Relaxed structures from a DFT study of the reaction Ru(dmbd)(CO)3 → Ru(dmbd)(CO)2* + CO (neutral ligand's displacement; dmbd = 2,3-dimethylbutadiene) on hydroxylated α-Al2O3(0001), with 15.3 bridging OH per nm²

They can include metastable forms and reference structures, such as a clean host or a free molecule. Learned potentials proposed many of the starting structures, and made any amorphous part.

A slab (Al49C8H31O86Ru), relaxed in r2SCAN+rVV10 with the first 35 atoms held:
175
Lattice="12.5758 0 0 -6.2879 10.891 0 0 0 27.5" pbc="T T F"
Al 0.001 0 6
Al 8.085 1.556 6
Al 3.594 3.112 6
Al -0.897 4.668 6
Al 7.187 6.224 6
Al 2.696 7.78 6
Al -1.796 9.335 6
O 11.002 0.59 6.137
O 1.299 1.069 6.137
O 3.871 1.453 6.137
O 6.511 2.146 6.137
O 9.383 2.625 6.137
O -0.621 3.009 6.137
O 2.019 3.702 6.137
O 4.892 4.181 6.137
O 7.464 4.565 6.137
O -2.472 5.258 6.137
O 0.401 5.737 6.137
O 2.972 6.121 6.137
O 5.612 6.814 6.137
O -4.091 7.293 6.137
O -1.519 7.677 6.137
O 1.121 8.369 6.137
O 3.994 8.848 6.137
O 6.565 9.233 6.137
O -3.37 9.925 6.137
O -0.498 10.404 6.137
O 2.074 10.789 6.137
Al 5.391 1.038 7.002
Al 0.899 2.594 7.002
Al 8.984 4.149 7.002
Al 4.492 5.705 7.002
Al 0.001 7.261 7.002
Al -4.491 8.817 7.002
Al 3.594 10.373 7.002
Al 2.695 0.519 7.282
Al 10.78 2.075 7.281
Al 6.29 3.631 7.281
Al 1.797 5.186 7.281
Al -2.695 6.743 7.28
Al 5.391 8.299 7.281
Al 0.899 9.855 7.28
O 4.275 0.067 8.28
O 6.789 0.559 8.277
O 9.598 0.932 8.278
O -0.216 1.622 8.279
O 2.297 2.119 8.284
O 5.108 2.492 8.282
O 7.869 3.176 8.279
O 10.382 3.671 8.276
O 0.618 4.044 8.283
O 3.378 4.73 8.283
O 5.888 5.224 8.28
O 8.699 5.6 8.277
O -1.116 6.29 8.277
O 1.399 6.782 8.276
O 4.207 7.154 8.278
O 6.97 7.844 8.279
O -3.092 8.339 8.277
O -0.285 8.713 8.277
O 2.479 9.4 8.278
O 4.992 9.893 8.278
O -4.775 10.268 8.278
Al -0.9 4.667 9.149
Al 2.694 7.778 9.147
Al -1.797 9.335 9.15
Al 0.001 0 9.152
Al 8.087 1.554 9.151
Al 3.597 3.11 9.154
Al 7.188 6.221 9.151
Al 5.391 1.038 9.611
Al 0.897 2.596 9.615
Al 8.98 4.148 9.612
Al 4.491 5.707 9.611
Al -0.006 7.266 9.607
Al -4.495 8.815 9.611
Al 3.592 10.371 9.612
O 8.361 0.118 10.463
O 11.186 0.475 10.468
O 1.111 0.965 10.463
O 3.87 1.68 10.458
O 6.697 2.034 10.466
O 9.199 2.518 10.465
O -0.623 3.231 10.461
O 2.211 3.601 10.491
O 4.696 4.085 10.493
O 7.462 4.786 10.461
O -2.29 5.143 10.468
O 0.202 5.632 10.451
O 2.967 6.327 10.462
O 5.802 6.701 10.46
O 8.3 7.186 10.465
O -1.521 7.901 10.463
O 1.306 8.258 10.46
O 3.807 8.736 10.461
O 6.565 9.455 10.463
O -3.187 9.812 10.463
O -0.683 10.299 10.465
Al 2.693 0.513 11.377
Al 10.782 2.071 11.388
Al 6.298 3.629 11.393
Al 1.766 5.197 11.369
Al -2.693 6.739 11.389
Al 5.394 8.294 11.388
Al 0.901 9.849 11.388
Al 12.553 0.016 11.727
Al 8.066 1.573 11.721
Al 3.58 3.12 11.731
Al -0.923 4.683 11.723
Al 7.168 6.243 11.721
Al 2.678 7.796 11.716
Al -1.819 9.354 11.721
O 4.223 7.303 12.53
O 6.941 0.44 12.609
H 4.823 0.599 12.64
O 9.606 1.098 12.568
O -0.422 1.541 12.627
O 2.45 1.994 12.596
O 5.121 2.648 12.563
O 7.664 3.093 12.625
O -2.041 3.552 12.613
O 0.631 4.218 12.552
O 6.044 5.111 12.606
H 3.96 5.283 12.636
O 8.707 5.764 12.565
O -1.319 6.208 12.624
O 1.538 6.665 12.563
H -0.567 6.825 12.639
O 6.763 7.762 12.627
O -2.946 8.223 12.605
O -0.279 8.88 12.573
O 2.273 9.311 12.628
O 5.134 9.774 12.603
O -4.767 10.439 12.569
O -2.22 10.878 12.62
H 0.332 2.153 12.652
H 8.415 3.709 12.658
O 3.205 4.664 12.731
H 7.515 8.378 12.656
H 3.03 9.921 12.657
H 7.335 0.163 13.44
H 2.831 1.653 13.408
H -1.645 3.264 13.439
H 6.432 4.833 13.44
H 1.85 6.4 13.435
H -2.565 7.945 13.442
H 5.496 9.483 13.443
H 9.77 1.355 13.474
H 5.322 2.833 13.48
H 0.795 4.464 13.471
H 8.87 6.002 13.477
H 4.388 7.417 13.465
H -0.129 9.169 13.473
H -4.604 10.69 13.479
H 0.647 6.326 15.01
H 2.333 7.491 15.011
Ru 2.998 4.743 15.055
C 2.611 2.928 15.346
C 4.831 4.48 15.357
H 0.062 4.671 15.449
C 0.892 5.373 15.469
C 3.127 6.926 15.492
H 4.081 7.449 15.494
O 2.348 1.853 15.681
O 5.938 4.36 15.669
C 1.69 5.34 16.664
C 2.861 6.164 16.677
H 0.671 3.653 17.497
H 4.782 6.542 17.54
C 1.303 4.477 17.828
C 3.791 6.214 17.853
H 2.161 4.061 18.354
H 3.891 5.254 18.357
H 0.724 5.07 18.543
H 3.418 6.94 18.582

A slab (Al49C8H31O86Ru), relaxed in r2SCAN+rVV10 with the first 35 atoms held:
175
Lattice="12.5758 0 0 -6.2879 10.891 0 0 0 27.5" pbc="T T F"
Al 0.001 0 6
Al 8.085 1.556 6
Al 3.594 3.112 6
Al -0.897 4.668 6
Al 7.187 6.224 6
Al 2.696 7.78 6
Al -1.796 9.335 6
O 11.002 0.59 6.137
O 1.299 1.069 6.137
O 3.871 1.453 6.137
O 6.511 2.146 6.137
O 9.383 2.625 6.137
O -0.621 3.009 6.137
O 2.019 3.702 6.137
O 4.892 4.181 6.137
O 7.464 4.565 6.137
O -2.472 5.258 6.137
O 0.401 5.737 6.137
O 2.972 6.121 6.137
O 5.612 6.814 6.137
O -4.091 7.293 6.137
O -1.519 7.677 6.137
O 1.121 8.369 6.137
O 3.994 8.848 6.137
O 6.565 9.233 6.137
O -3.37 9.925 6.137
O -0.498 10.404 6.137
O 2.074 10.788 6.137
Al 5.39 1.038 7.002
Al 0.899 2.594 7.002
Al 8.984 4.149 7.002
Al 4.492 5.705 7.002
Al 0.001 7.261 7.002
Al -4.49 8.817 7.002
Al 3.594 10.373 7.002
Al 2.695 0.519 7.282
Al 10.78 2.074 7.281
Al 6.29 3.631 7.281
Al 1.797 5.187 7.281
Al -2.695 6.742 7.28
Al 5.391 8.299 7.281
Al 0.899 9.855 7.28
O 4.275 0.067 8.28
O 6.789 0.559 8.277
O 9.598 0.932 8.278
O -0.216 1.622 8.28
O 2.297 2.119 8.284
O 5.108 2.492 8.282
O 7.869 3.176 8.279
O 10.382 3.67 8.277
O 0.618 4.045 8.283
O 3.378 4.73 8.283
O 5.888 5.224 8.281
O 8.699 5.6 8.278
O -1.116 6.29 8.277
O 1.399 6.782 8.276
O 4.207 7.154 8.279
O 6.971 7.844 8.279
O -3.092 8.339 8.277
O -0.284 8.713 8.278
O 2.479 9.4 8.278
O 4.992 9.893 8.278
O -4.775 10.269 8.278
Al -0.9 4.667 9.15
Al 2.694 7.778 9.148
Al 0.001 0 9.152
Al 8.087 1.554 9.151
Al 3.598 3.11 9.154
Al 7.188 6.221 9.152
Al -1.796 9.335 9.15
Al 5.391 1.038 9.611
Al 0.897 2.597 9.615
Al 8.98 4.148 9.612
Al 4.491 5.707 9.611
Al -0.006 7.266 9.607
Al -4.494 8.815 9.611
Al 3.592 10.371 9.612
O 8.361 0.118 10.463
O 11.186 0.475 10.468
O 1.112 0.965 10.463
O 3.87 1.679 10.458
O 6.697 2.034 10.465
O 9.199 2.518 10.465
O -0.623 3.231 10.462
O 2.211 3.601 10.491
O 4.696 4.085 10.493
O 7.462 4.786 10.461
O -2.291 5.143 10.468
O 0.202 5.632 10.452
O 2.967 6.328 10.462
O 5.802 6.701 10.461
O 8.3 7.186 10.465
O -1.521 7.901 10.463
O 1.306 8.258 10.46
O 3.807 8.737 10.461
O 6.565 9.456 10.464
O -3.187 9.813 10.464
O -0.683 10.299 10.465
Al 2.693 0.514 11.376
Al 10.782 2.07 11.388
Al 6.298 3.629 11.393
Al 1.766 5.197 11.37
Al -2.693 6.739 11.389
Al 5.395 8.294 11.388
Al 0.901 9.849 11.388
Al 12.554 0.016 11.727
Al 8.066 1.573 11.721
Al 3.58 3.121 11.731
Al -0.923 4.683 11.723
Al 7.167 6.243 11.722
Al 2.679 7.797 11.716
Al -1.82 9.354 11.721
O 4.223 7.303 12.53
O 6.941 0.44 12.609
H 4.825 0.598 12.638
O 9.606 1.097 12.568
O -0.422 1.54 12.627
O 2.453 1.994 12.597
O 5.122 2.648 12.561
O 7.664 3.093 12.625
O -2.041 3.552 12.614
O 0.63 4.219 12.555
O 6.044 5.11 12.607
H 3.957 5.285 12.639
O 8.707 5.764 12.565
O -1.319 6.208 12.624
O 1.538 6.666 12.561
H -0.567 6.824 12.64
O 6.764 7.762 12.628
O -2.946 8.222 12.605
O -0.28 8.88 12.573
O 2.273 9.311 12.629
O 5.134 9.773 12.602
O -4.768 10.44 12.571
O -2.219 10.878 12.62
H 0.332 2.154 12.654
H 8.415 3.709 12.659
O 3.203 4.664 12.729
H 7.516 8.378 12.657
H 3.029 9.922 12.657
H 7.334 0.165 13.441
H 2.842 1.651 13.404
H -1.643 3.263 13.439
H 6.429 4.831 13.442
H 1.84 6.401 13.437
H -2.565 7.945 13.442
H 5.497 9.483 13.442
H 9.77 1.356 13.474
H 5.329 2.826 13.478
H 0.79 4.472 13.472
H 8.871 6.002 13.478
H 4.388 7.42 13.465
H -0.13 9.17 13.473
H -4.611 10.702 13.478
H 0.682 6.394 15.015
H 2.407 7.499 15.013
Ru 2.986 4.734 15.052
C 2.535 2.932 15.337
C 4.808 4.413 15.355
H 0.047 4.755 15.44
C 0.899 5.429 15.465
C 3.182 6.911 15.498
H 4.153 7.401 15.503
O 2.235 1.867 15.669
O 5.912 4.256 15.66
C 1.693 5.366 16.662
C 2.889 6.154 16.68
H 0.615 3.711 17.484
H 4.825 6.447 17.543
C 1.277 4.509 17.82
C 3.818 6.171 17.857
H 2.119 4.058 18.342
H 3.871 5.214 18.372
H 0.72 5.117 18.541
H 3.48 6.923 18.576

A slab (Al49C8H31O86Ru), relaxed in r2SCAN+rVV10 with the first 35 atoms held:
175
Lattice="12.5758 0 0 -6.2879 10.891 0 0 0 27.5" pbc="T T F"
Al 0.001 0 6
Al 8.085 1.556 6
Al 3.594 3.112 6
Al -0.897 4.668 6
Al 7.187 6.224 6
Al 2.696 7.78 6
Al -1.796 9.335 6
O 11.002 0.59 6.137
O 1.299 1.069 6.137
O 3.871 1.453 6.137
O 6.511 2.146 6.137
O 9.383 2.625 6.137
O -0.621 3.009 6.137
O 2.019 3.702 6.137
O 4.892 4.181 6.137
O 7.464 4.565 6.137
O -2.472 5.258 6.137
O 0.401 5.737 6.137
O 2.972 6.121 6.137
O 5.612 6.814 6.137
O -4.091 7.293 6.137
O -1.519 7.677 6.137
O 1.121 8.369 6.137
O 3.994 8.848 6.137
O 6.565 9.233 6.137
O -3.37 9.925 6.137
O -0.498 10.404 6.137
O 2.074 10.788 6.137
Al 5.39 1.038 7.002
Al 0.899 2.594 7.002
Al 8.984 4.149 7.002
Al 4.492 5.705 7.002
Al 0.001 7.261 7.002
Al -4.49 8.817 7.002
Al 3.594 10.373 7.002
Al 2.695 0.518 7.281
Al 10.78 2.074 7.281
Al 6.29 3.631 7.28
Al 1.797 5.187 7.28
Al -2.695 6.743 7.281
Al 5.391 8.299 7.282
Al 0.899 9.855 7.28
O 4.276 0.065 8.28
O 6.788 0.559 8.278
O 9.598 0.932 8.279
O -0.216 1.622 8.279
O 2.297 2.119 8.281
O 5.108 2.491 8.279
O 7.868 3.176 8.281
O 10.381 3.67 8.277
O 0.617 4.045 8.281
O 3.378 4.733 8.279
O 5.889 5.225 8.279
O 8.699 5.6 8.278
O -1.115 6.289 8.278
O 1.401 6.781 8.28
O 4.206 7.154 8.281
O 6.97 7.844 8.279
O -3.092 8.338 8.277
O -0.283 8.712 8.279
O 2.478 9.401 8.279
O 4.992 9.894 8.278
O -4.774 10.268 8.278
Al 3.598 3.113 9.143
Al -0.901 4.665 9.149
Al 0.002 0 9.152
Al 8.087 1.553 9.153
Al 7.188 6.222 9.152
Al 2.695 7.781 9.151
Al -1.796 9.333 9.153
Al 5.39 1.034 9.611
Al 0.897 2.596 9.614
Al 8.978 4.148 9.613
Al 4.492 5.706 9.61
Al -0.005 7.265 9.609
Al -4.494 8.816 9.612
Al 3.591 10.373 9.612
O 8.361 0.119 10.464
O 11.185 0.476 10.468
O 1.111 0.962 10.46
O 3.866 1.674 10.453
O 6.694 2.032 10.468
O 9.197 2.519 10.467
O -0.624 3.232 10.461
O 2.214 3.608 10.475
O 4.697 4.08 10.476
O 7.459 4.786 10.464
O -2.29 5.144 10.466
O 0.207 5.633 10.459
O 2.975 6.325 10.481
O 5.798 6.702 10.462
O 8.299 7.186 10.465
O -1.521 7.9 10.463
O 1.309 8.251 10.467
O 3.806 8.739 10.459
O 6.563 9.455 10.462
O -3.186 9.811 10.466
O -0.682 10.297 10.467
Al 2.693 0.51 11.389
Al 10.781 2.071 11.39
Al 6.292 3.623 11.394
Al 1.772 5.192 11.373
Al -2.694 6.741 11.388
Al 5.394 8.295 11.384
Al 0.903 9.849 11.39
Al 12.553 0.017 11.725
Al 8.063 1.575 11.727
Al 3.582 3.105 11.703
Al -0.925 4.686 11.722
Al 7.164 6.241 11.723
Al 2.68 7.794 11.724
Al -1.816 9.356 11.726
O 0.634 4.211 12.54
O 6.942 0.438 12.611
O 9.605 1.099 12.57
O -0.419 1.541 12.627
O 2.417 2.008 12.553
H 0.339 2.151 12.628
O 5.112 2.644 12.56
O 7.659 3.097 12.628
O -2.04 3.554 12.612
O 6.019 5.114 12.588
O 8.704 5.763 12.566
O -1.322 6.207 12.623
O 1.56 6.648 12.594
O 4.222 7.327 12.562
O 6.764 7.762 12.624
O -2.943 8.222 12.609
H 7.518 8.375 12.65
O -0.275 8.873 12.568
O 2.273 9.312 12.628
O 5.138 9.776 12.607
O -4.769 10.431 12.565
O -2.225 10.878 12.627
H 4.806 0.613 12.662
H 8.406 3.719 12.655
O 3.237 4.614 12.749
H 3.991 5.235 12.658
H -0.573 6.825 12.652
H 3.027 9.926 12.658
H 7.332 0.157 13.442
H -1.655 3.282 13.448
H -2.557 7.938 13.441
H 5.513 9.496 13.446
H 9.772 1.355 13.477
H 2.693 1.827 13.454
H 5.208 2.982 13.454
H 0.813 4.412 13.461
H 6.316 4.861 13.464
H 8.877 6.001 13.476
H 1.882 6.395 13.465
H 4.377 7.641 13.453
H -0.105 9.123 13.476
H -4.576 10.661 13.474
H 3.765 1.747 15.104
Ru 3.227 4.49 15.085
H 5.483 2.754 15.232
C 3.78 6.267 15.32
H 1.98 1.846 15.492
C 1.437 4.934 15.464
C 2.956 2.319 15.553
C 5.258 3.747 15.615
H 6.121 4.408 15.616
O 4.166 7.313 15.626
O 0.397 5.168 15.913
C 3.202 3.08 16.739
C 4.407 3.852 16.77
H 1.227 2.801 17.514
H 5.474 5.495 17.63
C 2.216 3.09 17.868
C 4.779 4.715 17.938
H 2.136 4.059 18.356
H 3.918 5.19 18.407
H 2.525 2.358 18.62
H 5.282 4.106 18.696
